Relaxed point defects in AgHg2InS4 (Cm)

Each is one defect in a periodic cell, named by the atoms that it adds and removes. Nearby atoms may have rearranged, and its site needn't be the most stable one. Unless it was free, the lattice is the bulk crystal's, which may come from another functional.

Cd in place of one In atom (Ag6CdHg12In5S24, charge -1), loosely relaxed in r2SCAN+rVV10:
48
Lattice="4.3053 -6.1833 6.4203 4.3053 6.1833 6.4203 -10.8167 -6.1833 6.3277" pbc="T T T"
In -1.585 -2.063 2.958
S -1.529 -4.12 4.429
S -1.535 -0.003 4.442
S -5.422 -4.133 5.21
S 2.111 -2.067 5.241
S 2.106 2.071 5.243
Hg 0.726 -4.119 5.687
Hg 0.743 -0.001 5.659
Ag -3.202 -4.11 6.385
Ag -3.219 0 6.373
S -2.926 -6.189 7.687
S 4.568 -4.129 7.823
S -2.981 -2.049 7.774
S 4.578 -0.001 7.814
S 4.573 4.124 7.824
S -7.105 -6.177 8.216
S 0.493 -4.126 8.304
S 0.496 -0.004 8.29
Hg -8.404 -8.195 9.094
Hg -8.41 -4.158 9.095
Hg -0.965 -6.197 9.166
Hg -0.889 -2.069 9.178
Hg -0.884 2.066 9.168
Cd -4.806 -6.198 9.325
In 2.716 -4.126 9.38
In -4.837 -2.071 9.357
In 2.722 -0.001 9.38
S -4.812 -4.069 10.84
S 2.771 -2.065 10.85
S -4.79 -0.002 10.814
S -4.793 -8.307 10.853
S -1.134 -6.177 11.642
S -1.134 -2.066 11.636
S 6.416 0.004 11.665
Hg -2.533 -8.259 12.006
Hg -2.572 -4.119 12.002
Hg 5.03 -2.055 12.091
Hg -2.536 -0.002 12.079
Ag -6.481 -8.254 12.75
Ag -6.484 -4.115 12.748
Ag -6.475 -0.005 12.743
Ag 1.086 -2.077 12.793
S 1.326 -4.134 14.194
S -2.755 -8.24 14.661
S -2.747 -4.115 14.661
S 4.805 -2.06 14.716
Hg -4.11 -6.171 15.521
In -0.527 -4.115 15.782

Cd in place of one In atom (Ag6CdHg12In5S24, charge +1), relaxed in r2SCAN+rVV10:
48
Lattice="4.3053 -6.1833 6.4203 4.3053 6.1833 6.4203 -10.8167 -6.1833 6.3277" pbc="T T T"
Ag 0.023 0.018 0.046
In -1.602 -2.053 2.984
S -1.566 -4.114 4.453
S -1.571 0.008 4.469
S -5.444 -4.114 5.171
S 2.129 -2.064 5.22
S 2.129 2.079 5.218
Hg 0.731 -4.119 5.609
Hg 0.751 0.008 5.572
Ag -3.326 -4.087 6.457
Ag 4.33 2.087 6.462
S -2.916 -6.163 7.692
S 4.565 -4.106 7.815
S -2.961 -2.041 7.776
S 4.577 0.017 7.805
S 4.567 4.141 7.817
S -7.11 -6.165 8.187
S 0.517 0.012 8.239
S 0.509 -4.113 8.259
Hg -8.365 -8.2 9.08
Hg -0.859 -6.165 9.127
Hg -8.369 -4.128 9.076
Hg -0.774 -2.044 9.14
Hg -0.775 2.067 9.141
Cd -4.827 -6.171 9.331
In 2.704 -4.12 9.406
In -4.854 -2.053 9.36
In 2.713 0.005 9.4
S -4.822 -8.285 10.844
S -4.824 -4.051 10.845
S -4.808 0.014 10.815
S 2.742 -2.054 10.874
S -1.141 -6.17 11.601
S -1.135 -2.047 11.591
S 6.437 0.007 11.642
Hg -2.568 -8.235 11.972
Hg -2.572 -4.103 11.973
Hg 5.036 -2.051 12.04
Hg -2.55 0.01 12.068
Ag -6.482 -8.232 12.787
Ag 0.978 -6.162 12.883
Ag 0.986 -2.051 12.876
S 1.345 -4.104 14.195
S -2.746 -8.226 14.618
S -2.748 -4.109 14.619
S 4.809 -2.044 14.684
Hg -4.07 -6.169 15.507
In -0.549 -4.104 15.779

Cd in place of one In atom (Ag6CdHg12In5S24, atomic moments summing to 0.8 μB), relaxed in r2SCAN+rVV10:
48
Lattice="4.3053 -6.1833 6.4203 4.3053 6.1833 6.4203 -10.8167 -6.1833 6.3277" pbc="T T T"
In -1.597 -2.059 2.972
S -1.546 -4.122 4.441
S -1.558 -0.002 4.462
S -5.429 -4.128 5.199
S 2.114 -2.072 5.231
S 2.114 2.07 5.231
Hg 0.752 -0.001 5.616
Hg 0.737 -4.127 5.655
Ag -10.777 -6.182 6.341
Ag -3.243 -4.107 6.423
Ag -3.268 0.003 6.428
S -2.928 -6.184 7.696
S 4.557 -4.126 7.824
S -2.969 -2.057 7.777
S 4.574 -0.003 7.808
S 4.559 4.125 7.819
S -7.115 -6.181 8.209
S 0.494 -4.128 8.284
S 0.506 0.001 8.264
Hg -8.4 -8.209 9.086
Hg -8.398 -4.149 9.085
Hg -0.911 -6.183 9.158
Hg -0.82 -2.057 9.163
Hg -0.818 2.062 9.166
Cd -4.83 -6.189 9.339
In 2.707 -4.129 9.396
In -4.85 -2.073 9.366
In 2.72 -0.003 9.388
S -4.805 -8.306 10.847
S -4.807 -4.068 10.846
S -4.786 -0.004 10.814
S 2.757 -2.063 10.864
S -1.139 -6.189 11.628
S -1.124 -2.065 11.617
S 6.427 -0.001 11.653
Hg -2.562 -8.259 12.005
Hg -2.56 -4.117 12
Hg 5.04 -2.058 12.072
Hg -2.529 -0.005 12.084
Ag -6.48 -8.255 12.763
Ag -6.482 -4.117 12.766
Ag 1.058 -2.077 12.845
S 1.337 -4.127 14.2
S -2.751 -8.241 14.648
S -2.749 -4.12 14.646
S 4.799 -2.054 14.703
Hg -4.101 -6.175 15.513
In -0.545 -4.121 15.788
